Relaxed surfaces of Ca6MnO8 (Fm-3m)

Miller indices refer to the conventional cell with roughly a = 9.5 Å. A slab's termination, or an adsorbate's site, needn't be the most stable one. Unless it was free, the lattice is the bulk crystal's, which may come from another functional.

A (111) slab with H added as an adsorbate (24 Ca, 1 H, 4 Mn and 32 O atoms, net moment 0.6 μB), relaxed in r2SCAN with the first 19 atoms held:
61
Lattice="6.6272 0 0 0 11.4787 0 0 0 25.8422" pbc="T T F"
Ca 5.027 2.719 6.527
Ca 0.106 5.712 6.527
Ca 4.592 8.805 6.573
O 6.35 7.619 7.395
O 5.175 4.65 7.588
O 3.475 1.989 7.655
O 6.593 2.234 7.863
O 1.366 4.761 7.886
O 3.314 7.894 7.943
O 1.994 10.289 7.965
O 4.772 10.327 7.956
Ca 1.724 0.936 8.657
Ca 3.239 3.861 8.866
Ca 0.084 9.545 8.932
Ca 4.943 0.882 9.008
Mn 0.024 3.807 8.999
Ca 4.931 6.713 9.033
Ca 1.664 6.801 9.01
Mn 3.285 9.584 9.053
O 1.378 3.053 10.052
O 5.246 3.07 10.085
O 6.594 5.436 10.105
O 3.325 11.171 10.148
O 1.923 8.75 10.205
O 4.764 8.703 10.201
O 3.287 5.747 10.348
O 0.044 11.47 10.293
Ca 0.049 1.903 11.574
Ca 1.692 10.563 11.632
Ca 1.644 4.806 11.69
Ca 4.951 4.768 11.66
Ca 5.004 10.455 11.671
Ca 3.357 7.679 11.753
O 0.018 3.816 13.033
O 3.336 9.587 13.099
O 5.225 0.817 13.159
O 1.403 0.85 13.203
O 6.62 9.905 13.23
O 3.277 4.1 13.255
O 1.925 6.504 13.278
O 4.69 6.528 13.306
Mn 6.618 0.031 14.221
Ca 5.007 2.841 14.271
Ca 1.616 2.85 14.438
Mn 3.327 5.752 14.362
Ca 1.609 8.659 14.36
Ca 3.306 11.457 14.403
Ca 6.566 5.741 14.463
Ca 4.999 8.603 14.715
O 6.59 1.635 15.444
O 4.711 4.84 15.435
O 1.381 10.741 15.415
O 3.247 7.326 15.5
O 5.23 10.793 15.491
O 1.946 4.898 15.685
O 0.146 7.606 15.713
O 3.403 2.016 15.886
H 4.108 1.437 16.219
Ca 0.086 0.043 16.881
Ca 3.524 4.03 16.938
Ca 1.682 6.795 16.883

A (111) slab with H added as an adsorbate (24 Ca, 1 H, 4 Mn and 32 O atoms, net moment 0.6 μB), relaxed in r2SCAN with the first 19 atoms held:
61
Lattice="6.6272 0 0 0 11.4787 0 0 0 25.8422" pbc="T T F"
Ca 5.027 2.719 6.527
Ca 0.106 5.712 6.527
Ca 4.592 8.805 6.573
O 6.35 7.619 7.395
O 5.175 4.65 7.588
O 3.475 1.989 7.655
O 6.593 2.234 7.863
O 1.366 4.761 7.886
O 3.314 7.894 7.943
O 1.994 10.289 7.965
O 4.772 10.327 7.956
Ca 1.724 0.936 8.657
Ca 3.239 3.861 8.866
Ca 0.084 9.545 8.932
Ca 4.943 0.882 9.008
Mn 0.024 3.807 8.999
Ca 4.931 6.713 9.033
Ca 1.664 6.801 9.01
Mn 3.285 9.584 9.053
O 1.372 3.063 10.064
O 5.248 3.067 10.085
O 6.588 5.441 10.105
O 3.338 11.168 10.142
O 4.772 8.698 10.202
O 1.926 8.751 10.202
O 0.048 11.476 10.288
O 3.274 5.747 10.351
Ca 0.046 1.883 11.608
Ca 4.937 4.744 11.668
Ca 1.61 4.83 11.678
Ca 3.35 7.674 11.707
Ca 5.032 10.47 11.661
Ca 1.715 10.599 11.653
O 6.589 3.847 13.062
O 3.374 9.565 13.071
O 1.46 0.839 13.182
O 5.252 0.794 13.187
O 0.036 9.839 13.209
O 3.277 4.142 13.26
O 1.899 6.517 13.308
O 4.712 6.514 13.303
Ca 1.631 2.835 14.312
Ca 1.686 8.69 14.306
Mn 6.612 11.431 14.318
Ca 4.977 2.758 14.371
Mn 3.333 5.743 14.357
Ca 3.409 0.018 14.46
Ca 6.557 5.689 14.503
Ca 4.975 8.627 14.482
O 0.009 1.621 15.408
O 1.459 10.672 15.438
O 5.328 10.65 15.377
O 4.68 4.828 15.469
O 3.301 7.37 15.456
O 1.919 4.971 15.683
O 3.061 1.947 15.901
O 0.186 7.708 15.893
H 0.008 8.576 16.288
Ca 1.317 0.781 16.816
Ca 3.434 3.83 16.887
Ca 1.957 6.762 16.936

A (111) slab with H added as an adsorbate (24 Ca, 1 H, 4 Mn and 32 O atoms, net moment 1 μB), relaxed in r2SCAN with the first 19 atoms held:
61
Lattice="6.6272 0 0 0 11.4787 0 0 0 25.8422" pbc="T T F"
Ca 5.027 2.719 6.527
Ca 0.106 5.712 6.527
Ca 4.592 8.805 6.573
O 6.35 7.619 7.395
O 5.175 4.65 7.588
O 3.475 1.989 7.655
O 6.593 2.234 7.863
O 1.366 4.761 7.886
O 3.314 7.894 7.943
O 1.994 10.289 7.965
O 4.772 10.327 7.956
Ca 1.724 0.936 8.657
Ca 3.239 3.861 8.866
Ca 0.084 9.545 8.932
Ca 4.943 0.882 9.008
Mn 0.024 3.807 8.999
Ca 4.931 6.713 9.033
Ca 1.664 6.801 9.01
Mn 3.285 9.584 9.053
O 1.375 3.056 10.057
O 5.242 3.068 10.08
O 6.589 5.439 10.1
O 1.924 8.75 10.205
O 4.774 8.701 10.206
O 3.335 11.168 10.159
O 3.28 5.752 10.344
O 0.047 11.466 10.298
Ca 0.024 1.909 11.573
Ca 1.699 10.55 11.629
Ca 1.623 4.834 11.668
Ca 4.936 4.761 11.666
Ca 5.035 10.44 11.68
Ca 3.361 7.677 11.755
O 6.603 3.819 13.017
O 3.367 9.59 13.102
O 1.42 0.85 13.184
O 5.282 0.819 13.187
O 3.287 4.123 13.235
O 1.926 6.511 13.278
O 4.689 6.539 13.319
O 0.022 9.919 13.278
Mn 0.086 0.051 14.263
Ca 3.355 0.054 14.308
Ca 1.639 2.928 14.327
Ca 4.987 2.8 14.36
Mn 3.321 5.749 14.369
Ca 1.634 8.673 14.39
Ca 6.556 5.726 14.458
Ca 5 8.549 14.72
O 0.034 1.621 15.443
O 4.687 4.822 15.449
O 1.474 10.781 15.406
O 3.245 7.322 15.514
O 5.244 10.758 15.484
O 1.915 4.907 15.655
O 0.155 7.581 15.696
O 3.152 1.965 15.84
H 5.262 11.415 16.188
Ca 1.477 0.87 16.823
Ca 3.459 3.882 16.882
Ca 1.675 6.763 16.877

A (111) slab (24 Ca, 4 Mn and 32 O atoms), relaxed in r2SCAN with the first 19 atoms held:
60
Lattice="6.6272 0 0 0 11.4787 0 0 0 25.8422" pbc="T T F"
Ca 5.027 2.719 6.527
Ca 0.106 5.712 6.527
Ca 4.592 8.805 6.573
O 6.35 7.619 7.395
O 5.175 4.65 7.588
O 3.475 1.989 7.655
O 6.593 2.234 7.863
O 1.366 4.761 7.886
O 3.314 7.894 7.943
O 1.994 10.289 7.965
O 4.772 10.327 7.956
Ca 1.724 0.936 8.657
Ca 3.239 3.861 8.866
Ca 0.084 9.545 8.932
Ca 4.943 0.882 9.008
Mn 0.024 3.807 8.999
Ca 4.931 6.713 9.033
Ca 1.664 6.801 9.01
Mn 3.285 9.584 9.053
O 1.374 3.062 10.043
O 5.246 3.073 10.061
O 6.588 5.437 10.088
O 3.335 11.166 10.131
O 4.771 8.698 10.187
O 1.93 8.752 10.194
O 3.276 5.744 10.332
O 0.05 11.473 10.268
Ca 0.049 1.881 11.596
Ca 4.932 4.745 11.664
Ca 1.619 4.826 11.678
Ca 3.363 7.689 11.746
Ca 5.026 10.453 11.68
Ca 1.712 10.596 11.662
O 6.59 3.826 13.009
O 5.246 0.819 13.147
O 3.363 9.576 13.074
O 1.459 0.873 13.153
O 0.023 9.884 13.21
O 3.274 4.135 13.254
O 1.931 6.499 13.28
O 4.687 6.509 13.299
Ca 4.978 2.769 14.331
Ca 1.619 2.856 14.307
Mn 3.337 5.763 14.344
Ca 1.63 8.689 14.334
Mn 6.599 11.465 14.289
Ca 3.398 0.025 14.41
Ca 6.551 5.71 14.475
Ca 5.038 8.634 14.686
O 0.002 1.676 15.397
O 1.461 10.723 15.385
O 5.31 10.76 15.376
O 4.678 4.811 15.455
O 3.278 7.337 15.479
O 0.161 7.581 15.686
O 1.861 4.921 15.75
O 3.038 1.952 15.945
Ca 1.282 0.766 16.768
Ca 3.419 3.859 16.813
Ca 1.713 6.85 16.813
